Relaxed structures from a DFT study of Si on P's site in In4AsP3 (P-43m)

They can include metastable forms and reference structures, such as a clean host or a free molecule. Learned potentials proposed many of the starting structures, and made any amorphous part.

A periodic cell (As6In24P17Si, charge -1), relaxed in r2SCAN+rVV10:
48
Lattice="-5.9341 -5.9341 5.9341 -5.9341 5.9341 5.9341 -5.9341 0 -11.8683" pbc="T T T"
In -7.433 -1.494 -10.367
In -7.425 1.503 -7.466
In -10.367 -1.519 -7.418
P -8.887 -2.988 -5.942
As -5.952 -0.024 -5.921
P -8.908 2.941 -5.94
In -10.371 -4.418 -4.414
In -13.362 -1.518 -4.42
In -7.456 -1.518 -4.416
In -10.364 1.5 -4.428
Si -11.868 -2.968 -2.97
P -8.892 0.013 -2.953
P -2.966 -0.012 -2.969
P -11.867 2.967 -2.973
P -5.946 -2.969 -2.947
In -7.469 -4.439 -1.512
In -10.374 -1.52 -1.518
In -4.434 -1.506 -1.502
In -13.368 1.498 -1.518
In -7.427 1.519 -1.519
In -10.364 4.437 -1.512
P -8.89 -2.957 0.013
As -17.775 -0.021 -0.019
As -11.851 0.015 0.008
As -5.937 0.004 0.003
P -8.899 2.969 -0.005
In -10.355 -4.444 1.489
In -13.367 -1.525 1.475
In -7.438 -1.506 1.521
In -10.371 1.526 1.514
In -4.403 1.499 1.497
In -7.434 4.432 1.492
P -11.853 -2.968 2.946
P -14.821 -0.028 2.941
P -5.921 2.969 2.937
P -5.946 -2.968 2.983
P -8.9 0.017 2.965
P -2.983 -0.028 2.977
In -7.441 -4.447 4.442
In -10.363 -1.505 4.412
In -7.429 1.53 4.412
P -8.907 -2.956 5.913
As -11.866 0.009 5.922
As -5.951 0.017 5.919
P -8.899 2.973 5.931
In -10.374 1.525 7.442
P -8.911 0.017 8.876
In -10.342 -1.519 10.341

A periodic cell (As6In24P17Si, charge +1, atomic moments summing to 1 μB), relaxed in r2SCAN+rVV10:
48
Lattice="-5.9341 -5.9341 5.9341 -5.9341 5.9341 5.9341 -5.9341 0 -11.8683" pbc="T T T"
In -7.441 -1.491 -10.359
In -7.552 1.533 -7.43
P -8.836 -2.962 -5.978
As -5.927 0.04 -5.984
As -11.867 -5.887 -5.899
As -11.879 -0.041 -5.915
P -8.96 2.975 -5.902
In -7.411 -1.496 -4.456
In -10.246 -4.397 -4.435
In -10.397 1.489 -4.41
Si -11.869 -2.975 -2.978
P -8.862 0.014 -3.002
P -2.965 -0.012 -2.97
P -11.864 2.984 -2.976
P -5.923 2.951 -2.979
In -10.245 -1.493 -1.493
In -4.424 -1.526 -1.52
In -13.334 1.494 -1.539
In -7.431 1.517 -1.505
In -10.35 4.442 -1.531
P -8.862 -2.991 0.013
As -11.852 -0.036 -0.028
As -5.94 -0.016 -0.017
P -8.908 2.971 -0.014
In -10.352 -4.436 1.501
In -13.355 -1.536 1.489
In -7.428 -1.5 1.518
In -10.346 1.502 1.497
In -4.458 1.486 1.504
In -7.44 4.41 1.512
P -11.868 2.959 2.946
P -5.945 -2.974 2.975
P -14.789 -0.018 2.95
P -8.905 -0.009 2.966
P -2.998 -0.014 2.967
P -5.933 2.962 2.986
In -7.451 -4.43 4.426
In -10.383 -1.503 4.416
In -4.434 -1.531 4.435
In -13.352 1.49 4.424
In -7.452 1.498 4.435
P -8.946 -2.993 5.915
As -11.866 -0.009 5.944
P -8.893 2.972 5.939
In -7.562 -1.497 7.423
In -10.376 1.526 7.432
P -8.936 0.025 8.917
In -10.382 -1.486 10.377

A periodic cell (As6In24P17Si, atomic moments summing to 0.5 μB), relaxed in r2SCAN+rVV10:
48
Lattice="-5.9341 -5.9341 5.9341 -5.9341 5.9341 5.9341 -5.9341 0 -11.8683" pbc="T T T"
P -8.912 -0.007 -8.887
In -7.456 1.515 -7.419
P -8.857 -2.98 -5.972
As -11.854 -5.9 -5.908
As -5.928 -0.014 -5.939
P -8.944 2.952 -5.922
In -10.276 -4.392 -4.406
In -7.412 -1.532 -4.448
In -10.393 1.484 -4.436
Si -11.916 -2.973 -2.985
P -8.873 -0.005 -3.005
P -2.964 -0.02 -2.969
P -11.867 2.968 -2.982
In -16.282 -1.483 -1.51
In -10.258 -1.547 -1.521
In -4.431 -1.529 -1.519
In -13.36 1.487 -1.548
In -7.43 1.507 -1.522
In -10.359 4.432 -1.528
As -11.854 -0.049 -0.054
P -8.857 -3.003 0.015
As -5.928 -0.004 -0.013
P -8.906 2.957 -0.022
In -10.356 -4.448 1.5
In -13.366 -1.543 1.466
In -7.419 -1.508 1.511
In -1.509 -1.49 1.509
In -10.351 1.481 1.478
In -4.416 1.502 1.498
In -7.443 4.416 1.492
P -11.859 -2.976 2.943
P -14.795 -0.034 2.945
P -5.939 -2.984 2.974
P -8.894 -0.003 2.952
P -11.862 2.933 2.954
P -5.918 2.985 2.954
In -7.457 -4.435 4.432
In -10.37 -1.507 4.401
In -4.434 -1.523 4.429
In -13.359 1.472 4.418
In -7.435 1.53 4.395
P -8.925 -2.96 5.904
As -11.858 -0.014 5.931
As -5.953 0.008 5.893
P -8.891 2.972 5.927
In -7.45 -1.506 7.406
In -10.37 1.52 7.427
P -8.912 0.013 8.867

A periodic cell (As12In48P35Si, charge -1), relaxed in r2SCAN+rVV10:
96
Lattice="5.9341 11.8683 5.9341 5.9341 5.9341 -11.8683 -5.9341 11.8683 -5.9341" pbc="T T T"
In 1.499 19.325 -16.281
P 2.964 11.869 -14.833
P 0.001 14.836 -14.836
In 1.504 16.312 -13.376
In 4.409 19.306 -13.375
As 0.003 11.869 -11.872
As 5.919 11.876 -11.876
P 2.963 14.839 -11.873
As -0.018 17.787 -11.856
As 5.932 17.799 -11.868
P 2.975 20.779 -11.858
As 5.934 23.738 -11.865
In 1.508 13.382 -10.362
In 4.428 16.29 -10.36
In 1.505 19.305 -10.378
In 7.437 19.302 -10.357
In 4.427 22.224 -10.359
In 4.441 10.345 -10.341
In -1.506 16.291 -10.349
P 0.007 8.896 -8.902
Si 5.936 8.893 -8.899
P -2.954 11.862 -8.905
P 2.957 11.879 -8.912
P 0.004 14.829 -8.903
P 5.936 14.828 -8.899
P 2.966 17.799 -8.902
P 0.001 20.766 -8.905
P 5.934 20.769 -8.901
P 2.969 23.739 -8.899
In 4.436 7.456 -7.456
In 7.427 10.347 -7.459
In 1.527 10.358 -7.441
In -1.493 13.373 -7.446
In 4.428 13.36 -7.439
In 1.507 16.291 -7.445
In 7.441 16.289 -7.44
In 4.43 19.303 -7.445
In 10.362 19.304 -7.422
In 1.506 22.227 -7.447
In 7.44 22.222 -7.444
In 4.425 25.249 -7.439
P 2.962 2.964 -5.926
As -0.003 5.928 -5.922
P -2.959 8.898 -5.939
P 2.953 8.882 -5.916
As 0.007 11.859 -5.939
As 5.95 11.877 -5.92
P -2.949 14.816 -5.949
P 2.967 14.832 -5.933
P 8.907 14.835 -5.927
As -0.003 17.793 -5.938
As 5.937 17.799 -5.93
P 2.97 20.764 -5.938
P 8.894 20.779 -5.942
In 1.504 7.439 -4.412
In -1.496 10.357 -4.427
In 4.427 10.359 -4.443
In 1.503 13.374 -4.427
In 7.434 13.385 -4.42
In -1.523 16.293 -4.428
In 4.428 16.291 -4.429
In 10.363 16.311 -4.428
In 1.506 19.299 -4.438
In 7.459 19.306 -4.427
In 4.435 22.225 -4.433
P -0.001 2.961 -2.959
P 2.962 5.925 -2.958
P -0.001 8.897 -2.964
P -2.953 11.85 -2.982
P 2.964 11.86 -2.968
P -0.006 14.832 -2.964
P 5.922 14.831 -2.953
P -2.952 17.813 -2.954
P 2.967 17.797 -2.967
P 0.012 20.764 -2.978
P 8.887 17.782 -2.949
In 1.505 4.424 -1.487
In -1.507 7.448 -1.508
In 4.426 7.44 -1.511
In 1.504 10.357 -1.507
In 4.417 13.366 -1.507
In 1.501 16.293 -1.506
In 7.43 16.289 -1.503
In -1.501 19.319 -1.513
In 4.433 19.305 -1.509
In 1.51 22.224 -1.518
P 2.966 8.897 0.002
As 5.934 11.863 0.001
P 2.961 14.829 0.004
As 0.021 23.72 -0.01
In 1.506 7.425 1.507
In 4.426 10.356 1.508
In 7.441 13.371 1.514
In 4.423 16.29 1.514
In 1.51 19.313 1.504
P 2.971 11.864 2.971

A periodic cell (As12In48P35Si, atomic moments summing to 0.6 μB), relaxed in r2SCAN+rVV10:
96
Lattice="5.9341 11.8683 5.9341 5.9341 5.9341 -11.8683 -5.9341 11.8683 -5.9341" pbc="T T T"
P 0.022 14.849 -14.83
In 1.524 16.312 -13.364
P 2.975 8.922 -11.87
As 0.019 11.884 -11.866
P -2.956 14.838 -11.858
P 2.985 14.848 -11.859
As 0.002 17.796 -11.851
P 3.006 20.782 -11.852
In 1.515 13.396 -10.354
In 4.455 16.294 -10.352
In 1.529 19.311 -10.372
In 4.456 22.229 -10.351
In 4.45 10.356 -10.336
In -1.499 16.295 -10.346
P 0.022 8.908 -8.896
Si 5.953 8.919 -8.886
P -2.938 11.882 -8.891
P 2.97 11.898 -8.908
P 0.013 14.85 -8.889
P 5.961 14.832 -8.892
P 2.991 17.806 -8.9
P 0.028 20.771 -8.9
P 5.958 20.772 -8.894
P 2.993 23.745 -8.896
In 4.448 7.428 -7.464
In 7.485 10.348 -7.468
In 1.543 10.365 -7.444
In -1.481 13.384 -7.43
In 4.455 13.363 -7.436
In 1.537 16.297 -7.438
In 7.464 16.294 -7.434
In 4.451 19.31 -7.438
In 10.383 19.319 -7.414
In 1.53 22.236 -7.442
In 7.453 22.231 -7.437
In 4.445 25.258 -7.438
As 0.015 5.934 -5.921
P -2.942 8.908 -5.929
P 2.983 8.892 -5.929
As -5.896 11.877 -5.921
As 0.025 11.872 -5.93
As 5.977 11.871 -5.929
P -2.938 14.847 -5.919
P 2.993 14.835 -5.928
P 8.928 14.842 -5.922
As 0.033 17.805 -5.927
As 5.956 17.804 -5.927
P 2.996 20.778 -5.931
In 1.528 7.437 -4.418
In -1.47 10.353 -4.425
In 4.459 10.357 -4.443
In -4.384 13.373 -4.395
In 1.534 13.376 -4.421
In 7.462 13.383 -4.423
In -1.48 16.31 -4.412
In 4.452 16.295 -4.423
In 10.382 16.314 -4.421
In 1.539 19.316 -4.424
In 7.472 19.314 -4.425
In 4.453 22.24 -4.423
P 0.02 2.973 -2.953
P -2.952 5.944 -2.957
P 0.027 8.9 -2.963
P -2.92 11.855 -2.96
P 2.99 11.854 -2.969
P 0.027 14.836 -2.957
P 5.941 14.826 -2.955
P 2.992 17.805 -2.96
P 8.894 17.783 -2.952
P 0.041 20.784 -2.964
P 2.984 5.938 -2.949
P -2.916 17.834 -2.945
In 1.517 4.436 -1.481
In 4.457 7.445 -1.502
In -1.492 7.456 -1.503
In 1.533 10.354 -1.499
In -1.48 13.376 -1.491
In 4.438 13.365 -1.504
In 1.531 16.299 -1.497
In 7.443 16.283 -1.502
In -1.465 19.336 -1.5
In 4.453 19.312 -1.503
In 1.537 22.238 -1.503
As 0.002 5.956 0.002
P 2.997 8.9 0.01
As 0.034 11.867 0.011
As 5.955 11.869 0.005
P 2.99 14.834 0.009
As 0.024 17.81 0.01
In 1.532 7.432 1.514
In 4.45 10.365 1.517
In 1.534 13.375 1.523
In 7.455 13.378 1.518
In 4.441 16.299 1.523
In 1.527 19.319 1.513
P 2.998 11.873 2.985

A periodic cell (As6In24P17Si, charge +1, net moment 2 μB), relaxed in HSE06:
48
Lattice="-5.9341 -5.9341 5.9341 -5.9341 5.9341 5.9341 -5.9341 0 -11.8683" pbc="T T T"
In -7.447 -1.499 -10.351
In -7.573 1.511 -7.428
P -8.839 -2.958 -5.972
As -5.915 0.048 -5.988
As -11.881 -5.887 -5.894
As -11.87 -0.044 -5.905
P -8.957 2.978 -5.911
In -7.406 -1.49 -4.459
In -10.226 -4.419 -4.443
In -10.386 1.497 -4.408
Si -11.865 -2.982 -2.98
P -8.855 0.018 -3.004
P -2.965 -0.01 -2.97
P -11.864 2.977 -2.974
P -5.925 2.955 -2.98
In -10.216 -1.483 -1.482
In -4.424 -1.517 -1.519
In -13.347 1.499 -1.541
In -7.428 1.52 -1.505
In -10.348 4.433 -1.53
P -8.852 -2.997 0.013
As -11.863 -0.04 -0.039
As -5.943 -0.014 -0.013
P -8.902 2.97 -0.012
In -10.346 -4.428 1.507
In -13.36 -1.536 1.493
In -7.428 -1.501 1.52
In -10.343 1.499 1.489
In -4.464 1.494 1.504
In -7.441 4.416 1.513
P -11.858 2.964 2.938
P -5.944 -2.976 2.972
P -14.783 -0.02 2.965
P -8.902 -0.005 2.963
P -3.013 -0.018 2.958
P -5.943 2.96 2.989
In -7.454 -4.425 4.422
In -10.379 -1.5 4.408
In -4.436 -1.537 4.433
In -13.336 1.493 4.421
In -7.457 1.497 4.441
In -4.458 4.447 4.444
P -8.951 -2.993 5.911
As -11.86 -0.013 5.942
P -8.899 2.973 5.939
In -7.587 -1.487 7.416
In -10.376 1.526 7.431
P -8.946 0.023 8.923

A periodic cell (As6In24P17Si, net moment 1 μB), relaxed in HSE06:
48
Lattice="-5.9341 -5.9341 5.9341 -5.9341 5.9341 5.9341 -5.9341 0 -11.8683" pbc="T T T"
In -7.469 1.508 -7.415
P -8.85 -2.97 -5.974
As -11.863 -5.901 -5.905
As -5.928 -0.012 -5.941
P -8.939 2.959 -5.92
In -10.262 -4.395 -4.424
In -7.409 -1.525 -4.444
In -10.387 1.488 -4.436
Si -11.927 -2.978 -2.988
P -8.873 -0.004 -3.003
P -2.959 -0.017 -2.97
P -11.864 2.965 -2.982
In -13.363 1.489 -1.555
In -16.289 -1.489 -1.51
In -10.244 -1.541 -1.509
In -4.428 -1.523 -1.522
In -7.428 1.503 -1.524
In -10.36 4.426 -1.524
As -11.865 -0.052 -0.058
P -8.852 -3.004 0.019
As -5.927 -0.005 -0.009
P -8.895 2.957 -0.024
In -10.353 -4.45 1.501
In -13.373 -1.537 1.48
In -7.419 -1.506 1.514
In -1.512 -1.498 1.513
In -10.35 1.483 1.469
In -4.419 1.506 1.504
In -7.439 4.421 1.491
P -11.861 -2.979 2.941
P -8.898 0 2.947
P -11.856 2.935 2.948
P -5.933 -2.98 2.967
P -14.8 -0.023 2.96
P -2.981 -0.012 2.975
P -5.93 2.981 2.957
In -7.45 -4.429 4.425
In -10.366 -1.511 4.395
In -4.435 -1.519 4.428
In -13.348 1.479 4.422
In -7.439 1.523 4.403
P -8.931 -2.971 5.896
As -11.851 -0.016 5.927
As -5.955 0.003 5.903
P -8.895 2.973 5.925
In -7.469 -1.511 7.399
In -10.364 1.518 7.429
P -8.916 0.006 8.874

A periodic cell (As6In24P17Si, charge -1), relaxed in HSE06:
48
Lattice="-5.9341 -5.9341 5.9341 -5.9341 5.9341 5.9341 -5.9341 0 -11.8683" pbc="T T T"
In -7.433 -1.494 -10.367
In -7.425 1.503 -7.466
In -10.367 -1.519 -7.418
P -8.887 -2.988 -5.942
As -5.952 -0.024 -5.921
P -8.908 2.941 -5.94
In -10.371 -4.418 -4.414
In -13.362 -1.518 -4.42
In -7.456 -1.518 -4.416
In -10.364 1.5 -4.428
Si -11.868 -2.968 -2.97
P -8.892 0.013 -2.953
P -2.966 -0.012 -2.969
P -11.867 2.967 -2.973
P -5.946 -2.969 -2.947
In -7.469 -4.439 -1.512
In -10.374 -1.52 -1.518
In -4.434 -1.506 -1.502
In -13.368 1.498 -1.518
In -7.427 1.519 -1.519
In -10.364 4.437 -1.512
P -8.89 -2.957 0.013
As -17.775 -0.021 -0.019
As -11.851 0.015 0.008
As -5.937 0.004 0.003
P -8.899 2.969 -0.005
In -10.355 -4.444 1.489
In -13.367 -1.525 1.475
In -7.438 -1.506 1.521
In -10.371 1.526 1.514
In -4.403 1.499 1.497
In -7.434 4.432 1.492
P -11.853 -2.968 2.946
P -14.821 -0.028 2.941
P -5.921 2.969 2.937
P -5.946 -2.968 2.983
P -8.9 0.017 2.965
P -2.983 -0.028 2.977
In -7.441 -4.447 4.442
In -10.363 -1.505 4.412
In -7.429 1.53 4.412
P -8.907 -2.956 5.913
As -11.866 0.009 5.922
As -5.951 0.017 5.919
P -8.899 2.973 5.931
In -10.374 1.525 7.442
P -8.911 0.017 8.876
In -10.342 -1.519 10.341

A periodic cell (As6In24P17Si, charge +1, net moment 2 μB), relaxed in DD-RSH-CAM:
48
Lattice="-5.9341 -5.9341 5.9341 -5.9341 5.9341 5.9341 -5.9341 0 -11.8683" pbc="T T T"
In -7.447 -1.499 -10.351
In -7.575 1.514 -7.428
P -8.836 -2.958 -5.975
As -5.916 0.049 -5.99
As -11.879 -5.885 -5.893
As -11.872 -0.045 -5.905
P -8.959 2.979 -5.908
In -7.406 -1.491 -4.459
In -10.224 -4.416 -4.443
In -10.388 1.496 -4.407
Si -11.865 -2.981 -2.979
P -8.855 0.018 -3.005
P -2.965 -0.011 -2.97
P -11.864 2.979 -2.974
P -5.924 2.954 -2.98
In -10.216 -1.485 -1.484
In -4.423 -1.519 -1.52
In -13.344 1.499 -1.542
In -7.43 1.522 -1.505
In -10.347 4.434 -1.53
P -8.851 -2.998 0.014
As -11.861 -0.041 -0.038
As -5.943 -0.015 -0.014
P -8.903 2.971 -0.012
In -10.346 -4.429 1.508
In -13.36 -1.538 1.494
In -7.428 -1.501 1.521
In -10.343 1.5 1.49
In -4.463 1.494 1.505
In -7.442 4.414 1.514
P -11.86 2.963 2.938
P -5.944 -2.976 2.972
P -14.783 -0.021 2.964
P -8.902 -0.005 2.963
P -3.012 -0.019 2.958
P -5.942 2.96 2.989
In -7.455 -4.425 4.422
In -10.379 -1.5 4.407
In -4.436 -1.537 4.433
In -13.338 1.492 4.421
In -7.457 1.497 4.44
In -4.458 4.447 4.445
P -8.952 -2.994 5.911
As -11.86 -0.013 5.943
P -8.898 2.973 5.939
In -7.588 -1.488 7.417
In -10.375 1.527 7.432
P -8.946 0.024 8.924

A periodic cell (As6In24P17Si, net moment 1 μB), relaxed in DD-RSH-CAM:
48
Lattice="-5.9341 -5.9341 5.9341 -5.9341 5.9341 5.9341 -5.9341 0 -11.8683" pbc="T T T"
In -7.471 1.508 -7.411
P -8.849 -2.971 -5.976
As -11.861 -5.9 -5.905
As -5.927 -0.013 -5.94
P -8.942 2.959 -5.918
In -10.26 -4.393 -4.423
In -7.411 -1.526 -4.443
In -10.388 1.487 -4.434
Si -11.927 -2.977 -2.988
P -8.873 -0.004 -3.003
P -2.959 -0.018 -2.97
P -11.864 2.967 -2.982
In -13.362 1.489 -1.556
In -16.288 -1.489 -1.511
In -10.243 -1.543 -1.51
In -4.428 -1.524 -1.522
In -7.429 1.504 -1.524
In -10.359 4.426 -1.526
As -11.863 -0.052 -0.059
P -8.851 -3.005 0.02
As -5.927 -0.004 -0.01
P -8.896 2.957 -0.024
In -10.352 -4.449 1.502
In -13.373 -1.538 1.479
In -7.419 -1.507 1.516
In -1.512 -1.498 1.513
In -10.351 1.484 1.47
In -4.417 1.506 1.505
In -7.441 4.42 1.491
P -11.861 -2.979 2.94
P -8.898 0.001 2.947
P -11.857 2.934 2.949
P -5.933 -2.981 2.969
P -14.799 -0.024 2.958
P -2.98 -0.012 2.976
P -5.928 2.982 2.957
In -7.451 -4.43 4.426
In -10.366 -1.511 4.393
In -4.435 -1.521 4.427
In -13.349 1.478 4.421
In -7.44 1.526 4.401
P -8.932 -2.971 5.895
As -11.851 -0.016 5.928
As -5.955 0.004 5.901
P -8.895 2.973 5.925
In -7.471 -1.51 7.397
In -10.364 1.52 7.429
P -8.917 0.007 8.873

A periodic cell (As6In24P17Si, charge -1), relaxed in DD-RSH-CAM:
48
Lattice="-5.9341 -5.9341 5.9341 -5.9341 5.9341 5.9341 -5.9341 0 -11.8683" pbc="T T T"
In -7.433 -1.494 -10.367
In -7.425 1.503 -7.466
In -10.367 -1.519 -7.418
P -8.887 -2.988 -5.942
As -5.952 -0.024 -5.921
P -8.908 2.941 -5.94
In -10.371 -4.418 -4.414
In -13.362 -1.518 -4.42
In -7.456 -1.518 -4.416
In -10.364 1.5 -4.428
Si -11.868 -2.968 -2.97
P -8.892 0.013 -2.953
P -2.966 -0.012 -2.969
P -11.867 2.967 -2.973
P -5.946 -2.969 -2.947
In -7.469 -4.439 -1.512
In -10.374 -1.52 -1.518
In -4.434 -1.506 -1.502
In -13.368 1.498 -1.518
In -7.427 1.519 -1.519
In -10.364 4.437 -1.512
P -8.89 -2.957 0.013
As -17.775 -0.021 -0.019
As -11.851 0.015 0.008
As -5.937 0.004 0.003
P -8.899 2.969 -0.005
In -10.355 -4.444 1.489
In -13.367 -1.525 1.475
In -7.438 -1.506 1.521
In -10.371 1.526 1.514
In -4.403 1.499 1.497
In -7.434 4.432 1.492
P -11.853 -2.968 2.946
P -14.821 -0.028 2.941
P -5.921 2.969 2.937
P -5.946 -2.968 2.983
P -8.9 0.017 2.965
P -2.983 -0.028 2.977
In -7.441 -4.447 4.442
In -10.363 -1.505 4.412
In -7.429 1.53 4.412
P -8.907 -2.956 5.913
As -11.866 0.009 5.922
As -5.951 0.017 5.919
P -8.899 2.973 5.931
In -10.374 1.525 7.442
P -8.911 0.017 8.876
In -10.342 -1.519 10.341
